Relaxed structures: Pm-3m TiRu(111) on R-3m Bi2Te3(0001)

1 cell of TiRu(111) on 1 of Bi2Te3(0001), with [01-1] along [1-210]; the film is strained by +1.4% and +1.4% in the plane and −1.1% along its normal. The learned potential PET-MAD placed the film on the substrate, for up to three pairs of terminations. DFT then relaxed up to 6 Å on each side of the interface, with the rest of the substrate held and the rest of the film rigid, and the same atoms of each slab alone.

The interface (6 Bi, 7 Ru, 9 Te and 7 Ti atoms), relaxed in r2SCAN+rVV10:
29
Lattice="4.3932 0 0 -2.1966 3.8046 0 0 0 56" pbc="T T F"
Te 0.007 0.005 7.47
Bi 2.203 1.273 9.177
Te 0.003 2.54 11.241
Bi 0 0 13.278
Te 2.197 1.268 14.997
Te 0 2.536 18.009
Bi 0 0 19.728
Te 2.197 1.268 21.767
Bi 0 2.536 23.805
Te 0 0 25.524
Te 2.197 1.268 28.536
Bi 0 2.536 30.256
Te -2.179 3.777 32.377
Bi 2.2 1.26 34.334
Te -0.037 2.58 36.413
Ru 2.163 1.314 37.528
Ti 4.352 0.047 38.273
Ru -0.042 2.582 39.224
Ti 2.153 1.315 40.08
Ru 4.351 0.046 40.892
Ti -0.045 2.584 41.803
Ru 2.149 1.317 42.65
Ti 4.345 0.049 43.525
Ru -0.048 2.585 44.402
Ti 2.148 1.317 45.298
Ru 4.345 0.047 46.149
Ti -0.049 2.586 47.086
Ru 2.15 1.315 47.761
Ti 4.345 0.048 48.598

The strained slab of Pm-3m TiRu(111) alone (7 Ru and 7 Ti atoms), relaxed in r2SCAN+rVV10:
14
Lattice="4.3932 0 0 -2.1966 3.8046 0 0 0 24" pbc="T T F"
Ru 2.208 1.28 6.529
Ti -0.01 0.024 7.197
Ru 0.001 2.554 8.047
Ti 2.191 1.289 8.858
Ru -0.009 0.023 9.769
Ti -0.009 2.56 10.629
Ru 2.182 1.295 11.511
Ti -0.014 0.026 12.386
Ru -0.014 2.563 13.263
Ti 2.182 1.294 14.159
Ru -0.014 0.025 15.009
Ti -0.015 2.564 15.947
Ru 2.184 1.293 16.622
Ti -0.014 0.026 17.458

The interface (6 Bi, 7 Ru, 9 Te and 7 Ti atoms), relaxed in r2SCAN+rVV10:
29
Lattice="4.3932 0 0 -2.1966 3.8046 0 0 0 56" pbc="T T F"
Te 0.007 0.005 7.244
Bi 2.203 1.273 8.951
Te 0.003 2.54 11.015
Bi 0 0 13.051
Te 2.197 1.268 14.77
Te 0 2.536 17.783
Bi 0 0 19.502
Te 2.197 1.268 21.54
Bi 0 2.536 23.578
Te 0 0 25.297
Te 2.197 1.268 28.31
Bi 0 2.536 30.029
Te -2.188 3.802 32.145
Bi 2.171 1.276 34.055
Te -0.032 2.53 36.057
Ti 2.162 1.251 37.78
Ru -0.043 2.523 38.662
Ti 2.155 3.791 39.475
Ru 2.156 1.254 40.297
Ti -0.038 2.52 41.246
Ru 2.159 3.788 42.065
Ti 2.159 1.252 42.945
Ru -0.038 2.52 43.819
Ti 2.158 3.788 44.721
Ru 2.158 1.251 45.564
Ti -0.039 2.519 46.495
Ru 2.157 3.789 47.264
Ti 2.157 1.248 48.176
Ru -0.036 2.52 48.795

The strained slab of Pm-3m TiRu(111) alone (7 Ru and 7 Ti atoms), relaxed in r2SCAN+rVV10:
14
Lattice="4.3932 0 0 -2.1966 3.8046 0 0 0 24" pbc="T T F"
Ti 2.154 1.252 6.541
Ru -0.035 2.514 7.361
Ti 2.161 3.784 8.064
Ru 2.159 1.248 8.99
Ti -0.035 2.514 9.87
Ru 2.159 3.784 10.745
Ti 2.163 1.245 11.606
Ru -0.033 2.513 12.481
Ti 2.163 3.781 13.382
Ru 2.163 1.244 14.226
Ti -0.034 2.511 15.157
Ru 2.162 3.782 15.925
Ti 2.162 1.241 16.837
Ru -0.031 2.513 17.457
